Relaxed structures from a DFT study of As on Si's site next to a vacancy of C in SiC (P63mc)

They can include metastable forms and reference structures, such as a clean host or a free molecule. Learned potentials proposed many of the starting structures, and made any amorphous part.

A periodic cell (AsC79Si79, charge +1), relaxed in HSE06:
159
Lattice="-6.1558 10.6622 0 7.6948 -2.6655 -10.0772 -12.3116 -5.3311 0" pbc="T T T"
Si 0.005 -5.331 -10.074
Si 1.551 -2.671 -10.072
Si 4.605 -2.681 -10.074
Si -6.154 0.02 -10.076
Si -3.077 0.003 -10.073
Si 0 0.012 -10.071
Si 1.52 2.66 -10.071
Si -0.003 5.328 -10.068
Si 3.075 5.332 -10.076
Si -4.602 2.674 -9.98
Si -1.55 2.669 -9.977
Si -3.08 5.32 -9.978
C -6.158 -5.334 -8.199
C -3.074 -5.333 -8.198
C -7.698 -2.662 -8.196
C -4.617 -2.662 -8.197
C -1.536 -2.664 -8.193
C 1.54 -2.67 -8.187
C 4.614 -2.675 -8.192
C -9.234 0.001 -8.189
C -6.154 0.007 -8.193
C -3.076 0.006 -8.188
C -0.004 0.003 -8.186
C 3.073 0.001 -8.194
C -10.771 2.662 -8.195
C -7.687 2.664 -8.193
C 1.532 2.667 -8.186
C -6.148 5.33 -8.188
C -0.003 5.328 -8.182
C -4.618 2.665 -8.131
C -1.537 2.664 -8.129
C -3.078 5.332 -8.13
Si -4.616 -6.222 -7.575
Si -6.159 -3.553 -7.576
Si -3.076 -3.553 -7.573
Si -0.002 -3.554 -7.555
Si -7.695 -0.888 -7.561
Si -4.617 -0.884 -7.567
Si -1.54 -0.89 -7.555
Si 1.537 -0.888 -7.558
Si 4.611 -0.892 -7.573
Si -9.233 1.778 -7.56
Si 3.078 1.778 -7.561
Si -7.69 4.44 -7.567
Si 1.541 4.444 -7.552
Si 0.002 7.108 -7.556
Si -6.167 1.771 -7.536
Si -3.078 1.767 -7.517
Si 0.011 1.77 -7.533
Si -4.625 4.448 -7.517
Si -1.53 4.448 -7.516
Si -3.078 7.121 -7.535
C -7.705 -6.226 -5.687
C -9.234 -3.554 -5.667
C -6.159 -3.552 -5.687
C -3.075 -3.553 -5.684
C -10.772 -0.888 -5.66
C -7.694 -0.888 -5.666
C -4.617 -0.877 -5.681
C -1.54 -0.888 -5.661
C 1.536 -0.889 -5.664
C -12.312 1.777 -5.662
C -9.233 1.778 -5.665
C -10.772 4.439 -5.685
C -7.684 4.437 -5.681
C -6.156 7.107 -5.661
C -6.16 1.775 -5.648
C -3.078 1.775 -5.637
C 0.004 1.774 -5.647
C -4.618 4.444 -5.637
C -1.537 4.444 -5.637
C -3.079 7.112 -5.648
Si -6.164 -5.335 -5.096
Si -7.693 -2.666 -5.05
Si -4.618 -2.658 -5.093
Si -9.227 5.327 -5.092
Si -10.768 -2.665 -5.034
Si -1.541 -2.667 -5.046
Si -12.307 0.003 -5.03
Si -9.232 0.001 -5.041
Si -6.156 -0.004 -5.039
Si -3.08 -0.005 -5.034
Si 0 -0.003 -5.033
Si 3.078 -0.001 -5.048
Si -13.849 2.67 -5.04
Si -10.772 2.668 -5.048
Si -7.698 2.667 -5.039
Si -4.621 2.663 -5.024
Si -1.535 2.664 -5.023
Si -6.161 5.333 -5.034
Si -3.078 5.335 -5.023
Si -4.62 7.999 -5.034
C -9.232 -5.332 -3.153
C -7.69 -2.668 -3.156
C -4.618 -2.618 -3.227
C -9.232 0.001 -3.151
C -10.772 2.671 -3.154
C -12.354 5.307 -3.231
C -9.193 5.307 -3.226
C -7.7 7.993 -3.152
C -10.769 -2.665 -3.147
C -12.309 0.003 -3.144
C -6.155 -0.002 -3.146
C -3.079 -0.004 -3.143
C 0 -0.003 -3.146
C -13.849 2.669 -3.148
C -7.697 2.667 -3.146
C -4.619 2.665 -3.139
C -1.538 2.664 -3.139
C -6.161 5.332 -3.143
C -3.079 5.334 -3.138
C -4.62 7.997 -3.147
Si -10.77 -4.443 -2.522
Si -7.693 -4.444 -2.535
Si -12.309 -1.777 -2.517
Si -9.23 -1.777 -2.522
Si -6.154 -1.779 -2.532
Si -3.081 -1.781 -2.53
Si -13.849 0.892 -2.518
Si -10.77 0.891 -2.52
Si -7.695 0.888 -2.521
Si -4.617 0.887 -2.517
Si -1.538 0.885 -2.517
Si -15.391 3.555 -2.522
Si -12.311 3.557 -2.533
Si -9.235 3.556 -2.531
Si -6.158 3.555 -2.517
Si -3.078 3.555 -2.514
As -10.775 6.219 -2.502
Si -7.7 6.219 -2.529
Si -4.621 6.222 -2.516
Si -6.159 8.883 -2.518
C -10.755 -4.445 -0.627
C -12.311 -1.78 -0.625
C -9.224 -1.778 -0.626
C -6.132 -1.824 -0.628
C -13.847 0.906 -0.624
C -10.77 0.895 -0.625
C -7.693 0.89 -0.624
C -4.617 0.883 -0.623
C -1.543 0.871 -0.624
C -15.387 3.557 -0.628
C -12.278 3.602 -0.628
C -9.263 3.597 -0.627
C -6.163 3.557 -0.623
C -3.079 3.557 -0.623
C -13.792 6.225 -0.63
C -7.755 6.224 -0.625
C -4.637 6.222 -0.623
C -9.259 8.83 -0.626
C -6.162 8.879 -0.623
Si -10.768 -2.666 -0.005
Si -12.312 0.002 -0.005
Si -9.232 0.001 -0.001
Si -4.619 2.668 -0.001
Si -1.542 2.66 -0.005
Si -18.461 5.326 -0.002
Si -15.371 5.324 0
Si -3.084 5.338 -0.003

A periodic cell (AsC79Si79, charge +2, net moment 1 μB), relaxed in HSE06:
159
Lattice="-6.1558 10.6622 0 7.6948 -2.6655 -10.0772 -12.3116 -5.3311 0" pbc="T T T"
Si -0.008 -5.326 -10.066
Si -1.541 -2.667 -10.076
Si 1.544 -2.652 -10.07
Si 4.616 -2.654 -10.072
Si -6.17 -0.004 -10.072
Si -3.078 -0.011 -10.066
Si 0.014 -0.004 -10.07
Si -7.704 2.655 -10.073
Si 1.548 2.657 -10.07
Si 0.009 5.335 -10.064
Si 3.075 5.33 -10.075
Si -4.719 2.606 -9.997
Si -1.437 2.606 -9.996
Si -3.078 5.449 -9.996
C -6.156 -5.333 -8.192
C -3.076 -5.332 -8.191
C -7.696 -2.664 -8.191
C -4.617 -2.665 -8.192
C -1.538 -2.665 -8.19
C 1.539 -2.668 -8.188
C 4.617 -2.67 -8.189
C -9.233 0 -8.188
C -6.155 0.002 -8.19
C -3.077 0.001 -8.186
C -0.002 0.001 -8.188
C 3.076 0 -8.19
C -10.772 2.664 -8.191
C -7.692 2.665 -8.19
C -4.611 2.669 -8.162
C -1.544 2.668 -8.161
C 1.536 2.666 -8.187
C -6.154 5.331 -8.187
C -3.078 5.324 -8.162
C 0 5.33 -8.185
Si -4.617 -6.221 -7.567
Si -6.158 -3.554 -7.568
Si -3.078 -3.554 -7.566
Si -0.003 -3.552 -7.553
Si -7.697 -0.891 -7.557
Si -4.618 -0.891 -7.56
Si -1.538 -0.893 -7.553
Si 1.541 -0.887 -7.554
Si 4.616 -0.887 -7.563
Si -9.236 1.776 -7.556
Si 3.081 1.776 -7.557
Si -7.697 4.442 -7.56
Si 1.544 4.444 -7.551
Si 0.004 7.111 -7.554
Si -6.174 1.766 -7.541
Si -3.077 1.762 -7.535
Si 0.019 1.767 -7.539
Si -4.629 4.45 -7.535
Si -1.525 4.45 -7.534
Si -3.077 7.129 -7.54
C -7.7 -6.223 -5.67
C -9.234 -3.554 -5.664
C -6.158 -3.553 -5.672
C -3.076 -3.553 -5.671
C -10.772 -0.889 -5.661
C -7.694 -0.888 -5.663
C -4.617 -0.883 -5.668
C -1.539 -0.889 -5.661
C 1.538 -0.889 -5.663
C -12.311 1.777 -5.662
C -9.233 1.777 -5.663
C -6.156 1.777 -5.656
C -3.077 1.777 -5.654
C 0.001 1.776 -5.656
C -10.772 4.44 -5.671
C -7.69 4.44 -5.668
C -4.617 4.442 -5.654
C -1.538 4.443 -5.654
C -6.156 7.108 -5.661
C -3.078 7.108 -5.656
Si -6.158 -5.333 -5.081
Si -4.617 -2.665 -5.08
Si -9.233 5.33 -5.079
Si -10.77 -2.664 -5.036
Si -7.697 -2.665 -5.047
Si -1.538 -2.665 -5.045
Si -12.308 0.001 -5.034
Si -9.234 0 -5.04
Si -6.157 -0.003 -5.041
Si -3.077 -0.002 -5.039
Si 0.001 -0.003 -5.036
Si 3.076 0 -5.044
Si -10.772 2.663 -5.046
Si -7.697 2.665 -5.041
Si -4.617 2.665 -5.032
Si -1.537 2.665 -5.031
Si -6.157 5.333 -5.039
Si -3.077 5.332 -5.031
Si -4.619 7.998 -5.036
Si -1.537 7.997 -5.041
C -9.235 -5.333 -3.152
C -7.693 -2.666 -3.151
C -4.617 -2.627 -3.185
C -13.853 2.665 -3.15
C -12.346 5.311 -3.186
C -9.2 5.311 -3.184
C -10.772 -2.666 -3.149
C -12.311 0 -3.148
C -9.233 0 -3.15
C -6.155 0.002 -3.149
C -3.078 0.001 -3.148
C 0 -0.001 -3.148
C -10.772 2.667 -3.15
C -7.692 2.665 -3.149
C -4.617 2.665 -3.146
C -1.538 2.665 -3.146
C -6.155 5.33 -3.148
C -3.078 5.331 -3.146
C -7.696 7.995 -3.149
C -4.618 7.996 -3.149
Si -10.775 -4.442 -2.522
Si -7.712 -4.439 -2.532
Si -12.311 -1.777 -2.519
Si -9.237 -1.776 -2.521
Si -6.168 -1.766 -2.531
Si -3.066 -1.766 -2.53
Si -13.85 0.886 -2.52
Si -10.773 0.884 -2.52
Si -7.697 0.887 -2.523
Si -4.616 0.891 -2.52
Si -1.536 0.89 -2.52
Si -12.316 3.537 -2.531
Si -9.23 3.538 -2.531
Si -15.392 3.553 -2.522
Si -6.153 3.553 -2.52
Si -3.076 3.554 -2.517
As -10.774 6.219 -2.48
Si -7.679 6.224 -2.53
Si -4.614 6.221 -2.52
Si -6.153 8.887 -2.519
C -10.765 -4.442 -0.627
C -12.311 -1.779 -0.625
C -9.23 -1.778 -0.625
C -6.151 -1.801 -0.63
C -13.848 0.894 -0.626
C -10.772 0.891 -0.624
C -7.697 0.887 -0.627
C -4.616 0.887 -0.625
C -1.539 0.881 -0.626
C -15.389 3.555 -0.626
C -12.291 3.571 -0.631
C -9.252 3.569 -0.63
C -6.158 3.555 -0.625
C -3.077 3.555 -0.624
C -13.825 6.228 -0.631
C -7.72 6.228 -0.629
C -4.624 6.222 -0.625
C -9.239 8.858 -0.63
C -6.159 8.882 -0.624
Si -10.773 -2.665 -0.002
Si -12.312 -0.003 -0.001
Si -4.613 2.669 0.001
Si -1.539 2.665 -0.002
Si -18.464 5.329 0
Si -3.08 5.332 0

A periodic cell (AsC79Si79, charge +3), relaxed in HSE06:
159
Lattice="-6.1558 10.6622 0 7.6948 -2.6655 -10.0772 -12.3116 -5.3311 0" pbc="T T T"
Si 0.004 -5.302 -10.056
Si -1.532 -2.662 -10.071
Si 1.542 -2.655 -10.072
Si -6.181 -0.013 -10.058
Si -3.051 -0.011 -10.056
Si 0.01 -0.003 -10.072
Si -7.718 2.65 -10.058
Si -4.627 2.66 -10.05
Si -1.52 2.654 -10.068
Si -0.001 5.329 -10.074
Si 3.067 5.324 -10.073
Si -3.079 5.352 -10.068
C -6.154 -5.331 -8.177
C -3.071 -5.329 -8.191
C -7.7 -2.661 -8.192
C -4.612 -2.661 -8.191
C -1.537 -2.665 -8.187
C 1.54 -2.665 -8.186
C 4.616 -2.672 -8.191
C -9.235 -0.001 -8.186
C -6.155 0.001 -8.183
C -3.077 0.001 -8.184
C 0 0 -8.187
C 3.073 0.002 -8.19
C -10.771 2.659 -8.192
C -7.694 2.665 -8.183
C -4.621 2.663 -8.186
C -1.543 2.666 -8.19
C 1.536 2.666 -8.19
C -6.154 5.332 -8.183
C -3.079 5.327 -8.189
C -0.001 5.329 -8.189
Si -4.595 -6.233 -7.605
Si -3.071 -3.551 -7.564
Si -6.157 -3.529 -7.605
Si 0.002 -3.549 -7.552
Si -7.699 -0.885 -7.558
Si -4.614 -0.884 -7.557
Si -1.534 -0.889 -7.553
Si 1.535 -0.889 -7.558
Si 4.597 -0.9 -7.603
Si -9.233 1.771 -7.558
Si -3.075 1.777 -7.552
Si 0 1.776 -7.557
Si 3.071 1.78 -7.566
Si -7.689 4.442 -7.557
Si -4.616 4.444 -7.552
Si -1.538 4.442 -7.557
Si 1.537 4.441 -7.559
Si -3.082 7.106 -7.558
Si -0.001 7.101 -7.566
Si -6.159 1.775 -7.549
C -7.703 -6.225 -5.659
C -9.236 -3.551 -5.667
C -3.076 -3.554 -5.666
C -6.156 -3.535 -5.668
C -10.772 -0.888 -5.663
C -7.693 -0.889 -5.662
C -4.616 -0.886 -5.663
C -1.537 -0.889 -5.661
C 1.545 -0.887 -5.66
C -12.31 1.773 -5.666
C -9.233 1.779 -5.662
C -6.156 1.777 -5.661
C -3.08 1.777 -5.662
C -0.001 1.777 -5.663
C -10.755 4.432 -5.668
C -7.691 4.442 -5.663
C -4.617 4.443 -5.662
C -1.54 4.442 -5.663
C -6.152 7.11 -5.66
C -3.074 7.111 -5.661
Si -6.147 -5.327 -5.423
Si -7.715 -2.657 -5.058
Si -4.6 -2.652 -5.064
Si 3.066 0.015 -5.056
Si -10.775 2.644 -5.057
Si -9.213 5.338 -5.063
Si -1.532 7.978 -5.056
Si -1.531 -2.661 -5.041
Si -9.235 -0.001 -5.047
Si -6.154 0.004 -5.04
Si -3.073 0.003 -5.04
Si 0 0.002 -5.044
Si -7.691 2.665 -5.04
Si -4.615 2.667 -5.037
Si -1.541 2.664 -5.041
Si 1.53 2.669 -5.045
Si -6.151 5.334 -5.039
Si -3.077 5.329 -5.043
Si -0.002 5.321 -5.045
Si -4.614 7.998 -5.039
C -9.211 -5.34 -3.159
C -10.772 -2.665 -3.15
C -7.684 -2.659 -3.16
C -4.634 -2.652 -3.167
C -12.311 -0.001 -3.15
C -9.225 0.005 -3.155
C -6.154 0.004 -3.152
C -3.081 -0.007 -3.151
C 0.003 -0.005 -3.153
C -13.848 2.689 -3.16
C -10.763 2.67 -3.16
C -7.691 2.665 -3.152
C -1.541 2.663 -3.15
C -9.231 5.309 -3.167
C -6.163 5.331 -3.151
C -3.082 5.336 -3.153
C -7.697 7.994 -3.152
C -4.616 2.668 -3.15
C -4.611 8 -3.149
As -10.875 6.161 -2.55
Si -10.8 -4.431 -2.51
Si -12.32 -1.783 -2.518
Si -9.259 -1.756 -2.509
Si -3.061 -1.775 -2.51
Si -6.161 -1.748 -2.506
Si -13.855 0.858 -2.51
Si -10.768 0.856 -2.509
Si -7.687 0.893 -2.513
Si -4.613 0.894 -2.517
Si -1.541 0.888 -2.519
Si -15.4 3.548 -2.5
Si -9.212 3.534 -2.505
Si -6.151 3.556 -2.516
Si -3.079 3.551 -2.519
Si -7.685 6.231 -2.509
Si -4.622 6.221 -2.517
Si -6.155 8.883 -2.516
Si -7.896 -4.309 -2.422
Si -12.298 3.312 -2.422
C -10.773 -4.444 -0.624
C -12.311 -1.777 -0.623
C -9.232 -1.775 -0.624
C -6.156 -1.774 -0.623
C -13.851 0.889 -0.624
C -10.77 0.889 -0.624
C -7.693 0.889 -0.623
C -4.616 0.889 -0.625
C -1.539 0.887 -0.623
C -12.31 3.549 -0.614
C -15.392 3.553 -0.618
C -9.231 3.552 -0.623
C -6.156 3.555 -0.624
C -3.077 3.554 -0.623
C -13.854 6.224 -0.614
C -10.784 6.213 -0.601
C -7.7 6.219 -0.625
C -4.621 6.22 -0.625
C -9.236 8.88 -0.625
C -6.159 8.882 -0.625
Si -10.773 -2.664 -0.002
Si -12.31 -0.002 -0.002
Si -3.081 0 -0.007
Si -0.006 -0.007 -0.006
Si -4.619 2.666 -0.008
Si -1.541 2.664 -0.012
Si -6.156 5.328 0
Si -3.087 5.329 -0.007

A periodic cell (AsC79Si79, charge -1), relaxed in HSE06:
159
Lattice="-6.1558 10.6622 0 7.6948 -2.6655 -10.0772 -12.3116 -5.3311 0" pbc="T T T"
Si -4.637 2.675 -10.063
Si -1.528 2.681 -10.058
Si 1.555 2.669 -10.056
Si 0.011 5.334 -10.057
Si -3.093 5.358 -10.057
C -6.163 -5.326 -8.205
C -3.077 -5.345 -8.199
C -7.691 -2.667 -8.187
C -4.605 -2.674 -8.181
C -1.547 -2.675 -8.179
C 1.534 -2.66 -8.188
C 4.616 -2.664 -8.188
C -9.232 -0.002 -8.187
C -6.151 -0.006 -8.193
C -3.072 0.006 -8.202
C -0.011 0.007 -8.202
C 3.075 0.002 -8.191
C -10.775 2.657 -8.203
C -7.693 2.656 -8.201
C -4.621 2.664 -8.179
C -1.542 2.675 -8.167
C 1.548 2.66 -8.169
C -6.15 5.335 -8.2
C -3.079 5.342 -8.173
C 0 5.339 -8.171
Si -4.629 -6.228 -7.582
Si -6.152 -3.555 -7.561
Si -0.003 -3.556 -7.554
Si -7.691 -0.889 -7.559
Si -4.606 -0.891 -7.564
Si -1.543 -0.895 -7.558
Si 1.528 -0.882 -7.565
Si 4.613 -0.887 -7.563
Si -9.234 1.779 -7.56
Si -6.153 1.769 -7.559
Si -3.076 1.774 -7.553
Si -0.002 1.775 -7.553
Si 3.082 1.775 -7.55
Si -7.683 4.434 -7.574
Si -4.617 4.443 -7.553
Si 1.54 4.443 -7.551
Si -3.082 7.116 -7.55
Si 0 7.111 -7.55
Si -3.077 -3.588 -7.527
Si -1.537 4.449 -7.545
C -7.712 -6.222 -5.668
C -9.233 -3.557 -5.657
C -6.162 -3.559 -5.663
C -10.769 -0.889 -5.657
C -7.694 -0.889 -5.664
C -4.61 -0.91 -5.664
C -1.547 -0.926 -5.654
C 1.53 -0.894 -5.667
C -12.317 1.772 -5.661
C -9.232 1.784 -5.667
C -6.139 1.756 -5.673
C -3.07 1.761 -5.658
C 0 1.764 -5.656
C -10.825 4.414 -5.724
C -7.654 4.411 -5.713
C -4.604 4.433 -5.661
C -1.532 4.439 -5.652
C -6.156 7.092 -5.659
C -3.08 7.107 -5.658
C -3.086 -3.642 -5.604
Si -6.169 -5.34 -5.059
Si -7.67 2.66 -5.052
Si -7.697 -2.664 -5.037
Si -4.611 -2.693 -5.04
Si -1.556 -2.725 -5.012
Si -12.306 0.004 -5.033
Si -9.231 0.012 -5.04
Si -6.149 -0.009 -5.039
Si -3.075 -0.02 -5.036
Si -0.012 -0.021 -5.037
Si 3.065 -0.003 -5.039
Si -10.781 2.676 -5.037
Si -4.607 2.653 -5.04
Si -1.535 2.659 -5.036
Si 1.538 2.663 -5.038
Si -9.251 5.143 -4.979
Si -6.149 5.313 -5.035
Si -3.071 5.328 -5.034
Si -4.624 7.989 -5.037
Si -1.54 7.995 -5.037
C -9.262 -5.328 -3.152
C -9.232 0.029 -3.154
C -7.654 2.696 -3.18
C -4.586 2.651 -3.152
C -10.738 2.764 -3.163
C -12.403 5.338 -3.162
C -6.084 5.317 -3.15
C -10.776 -2.664 -3.15
C -7.711 -2.648 -3.148
C -4.65 -2.618 -3.148
C -12.284 0.03 -3.145
C -6.164 0.018 -3.15
C -3.074 -0.021 -3.145
C -0.019 -0.03 -3.148
C -13.854 2.672 -3.15
C -1.524 2.665 -3.147
C -3.047 5.332 -3.147
C -7.73 7.895 -3.125
C -4.618 7.991 -3.149
Si -9.081 3.914 -2.739
Si -10.795 -4.45 -2.522
Si -7.737 -4.424 -2.517
Si -12.301 -1.758 -2.52
Si -9.244 -1.752 -2.521
Si -6.182 -1.752 -2.511
Si -3.071 -1.803 -2.508
Si -13.832 0.896 -2.519
Si -7.702 0.939 -2.529
Si -4.612 0.881 -2.52
Si -1.541 0.881 -2.52
Si -10.741 0.97 -2.526
Si -15.397 3.556 -2.521
Si -12.307 3.565 -2.53
Si -6.123 3.551 -2.533
Si -3.063 3.554 -2.523
As -10.722 6.168 -2.536
Si -4.591 6.214 -2.519
Si -6.181 8.834 -2.514
Si -7.69 6.036 -2.429
C -9.23 3.625 -0.687
C -10.779 -4.439 -0.629
C -12.308 -1.767 -0.627
C -9.238 -1.762 -0.627
C -6.165 -1.756 -0.622
C -13.84 0.893 -0.622
C -10.764 0.916 -0.628
C -7.703 0.914 -0.629
C -4.616 0.892 -0.624
C -1.54 0.89 -0.626
C -15.389 3.555 -0.627
C -12.315 3.572 -0.631
C -6.146 3.564 -0.631
C -3.075 3.558 -0.629
C -13.864 6.232 -0.625
C -4.604 6.221 -0.621
C -9.233 8.881 -0.614
C -6.155 8.883 -0.623
C -7.661 6.237 -0.546
C -10.804 6.251 -0.549
Si -10.773 -2.66 -0.005
Si -7.699 -2.652 -0.004
Si -15.38 0.003 -0.001
Si -12.295 0.013 0
Si -9.237 0.017 0
Si -6.167 0.021 -0.002
Si -3.079 0.001 0
Si -0.001 -0.004 -0.008
Si -13.844 2.671 -0.006
Si -10.745 2.71 -0.039
Si -7.717 2.708 -0.038
Si -4.618 2.672 -0.005
Si -1.539 2.672 -0.01
Si -15.396 5.331 -0.005
Si -4.615 7.995 0

A periodic cell (AsC79Si79, charge +2, net moment 1 μB), relaxed in HSE06:
159
Lattice="-6.1558 10.6622 0 7.6948 -2.6655 -10.0772 -12.3116 -5.3311 0" pbc="T T T"
Si -6.172 -0.004 -10.076
Si -7.706 2.653 -10.076
Si -4.618 2.664 -10.063
Si -1.51 2.659 -10.063
Si 1.544 2.663 -10.076
Si 0.004 5.333 -10.072
Si 3.072 5.326 -10.076
Si -3.069 5.358 -10.064
C -6.159 -5.333 -8.185
C -3.078 -5.332 -8.185
C -7.695 -2.666 -8.185
C -4.617 -2.665 -8.185
C -1.541 -2.666 -8.192
C 1.537 -2.668 -8.192
C 4.615 -2.67 -8.19
C -9.234 -0.001 -8.188
C -6.156 0.001 -8.193
C -3.081 0.003 -8.195
C -0.003 0 -8.191
C 3.072 0 -8.191
C -10.773 2.665 -8.185
C -7.693 2.664 -8.193
C -4.617 2.665 -8.191
C -1.537 2.665 -8.185
C 1.539 2.665 -8.188
C -6.156 5.326 -8.196
C -3.078 5.331 -8.186
C 0 5.331 -8.187
Si -4.614 -6.223 -7.579
Si -6.157 -3.55 -7.579
Si -3.075 -3.552 -7.562
Si -0.001 -3.555 -7.562
Si -7.697 -0.887 -7.56
Si -4.617 -0.885 -7.563
Si -1.54 -0.889 -7.561
Si 1.532 -0.892 -7.563
Si 4.602 -0.896 -7.589
Si -9.234 1.774 -7.56
Si -6.157 1.776 -7.557
Si -3.075 1.777 -7.557
Si 0.002 1.775 -7.556
Si 3.073 1.777 -7.562
Si -7.692 4.44 -7.563
Si -4.617 4.443 -7.558
Si -1.537 4.443 -7.556
Si 1.538 4.441 -7.558
Si -3.084 7.108 -7.559
Si -0.002 7.104 -7.562
C -7.72 -6.234 -5.667
C -9.237 -3.557 -5.665
C -3.077 -3.554 -5.664
C -10.774 -0.889 -5.663
C -7.695 -0.892 -5.663
C -4.619 -0.886 -5.667
C -1.543 -0.889 -5.667
C 1.531 -0.893 -5.667
C -12.315 1.775 -5.664
C -9.236 1.778 -5.663
C -6.158 1.775 -5.666
C -3.08 1.777 -5.666
C -0.002 1.776 -5.663
C -7.694 4.439 -5.668
C -4.619 4.439 -5.667
C -1.541 4.442 -5.664
C -6.159 7.105 -5.668
C -3.085 7.103 -5.666
C -6.157 -3.555 -5.642
C -10.774 4.442 -5.642
Si -6.183 -5.347 -5.235
Si -4.602 -2.653 -5.056
Si 3.052 0.002 -5.054
Si -9.216 5.338 -5.056
Si -1.549 7.974 -5.054
Si -7.71 -2.664 -5.049
Si -1.533 -2.662 -5.042
Si -9.237 -0.002 -5.045
Si -6.158 0.001 -5.042
Si -3.076 0.003 -5.042
Si -0.006 0 -5.043
Si -10.778 2.651 -5.049
Si -7.694 2.663 -5.042
Si -4.618 2.664 -5.041
Si -1.541 2.665 -5.041
Si 1.532 2.666 -5.043
Si -6.153 5.33 -5.042
Si -3.081 5.325 -5.043
Si -0.003 5.324 -5.043
Si -4.623 7.993 -5.043
C -9.254 -5.349 -3.164
C -10.772 -2.667 -3.152
C -7.675 -2.688 -3.159
C -4.6 -2.615 -3.162
C -12.312 0.002 -3.152
C -9.232 0.001 -3.153
C -6.157 0 -3.154
C -3.076 0.007 -3.153
C -0.005 -0.002 -3.153
C -13.876 2.656 -3.164
C -10.782 2.694 -3.159
C -7.695 2.664 -3.154
C -4.619 2.664 -3.152
C -1.538 2.668 -3.151
C -9.182 5.32 -3.162
C -6.15 5.328 -3.153
C -3.081 5.327 -3.153
C -7.691 7.999 -3.151
C -4.624 7.991 -3.153
Si -10.796 -4.437 -2.516
Si -7.812 -4.421 -2.495
Si -12.314 -1.778 -2.519
Si -9.246 -1.777 -2.513
Si -6.157 -1.76 -2.511
Si -3.048 -1.756 -2.51
Si -13.858 0.864 -2.516
Si -10.778 0.878 -2.513
Si -7.693 0.89 -2.518
Si -4.615 0.891 -2.52
Si -1.539 0.895 -2.52
Si -12.351 3.441 -2.495
Si -15.413 3.54 -2.516
Si -9.219 3.544 -2.511
Si -3.08 3.549 -2.52
Si -6.153 3.553 -2.519
As -10.801 6.203 -2.536
Si -7.662 6.234 -2.509
Si -4.615 6.215 -2.518
Si -6.155 8.887 -2.517
C -10.771 -4.443 -0.626
C -12.31 -1.776 -0.624
C -9.232 -1.779 -0.626
C -6.152 -1.777 -0.627
C -13.85 0.889 -0.626
C -10.773 0.891 -0.626
C -7.695 0.888 -0.626
C -4.616 0.888 -0.626
C -1.537 0.89 -0.624
C -15.395 3.551 -0.628
C -12.315 3.565 -0.64
C -9.232 3.557 -0.627
C -6.156 3.554 -0.626
C -3.078 3.554 -0.624
C -13.842 6.211 -0.64
C -10.757 6.228 -0.58
C -7.688 6.223 -0.623
C -4.615 6.218 -0.624
C -9.228 8.889 -0.624
C -6.155 8.886 -0.623
Si -10.774 -2.666 -0.001
Si -7.69 -2.655 -0.001
Si -12.312 0 -0.001
Si -9.231 0.002 -0.001
Si -6.155 0.006 -0.001
Si -3.077 0.005 -0.004
Si -0.002 -0.001 -0.002
Si -10.76 2.665 0
Si -7.689 2.664 0
Si -4.619 2.666 -0.007
Si -1.54 2.666 -0.009
Si -3.08 5.329 -0.002
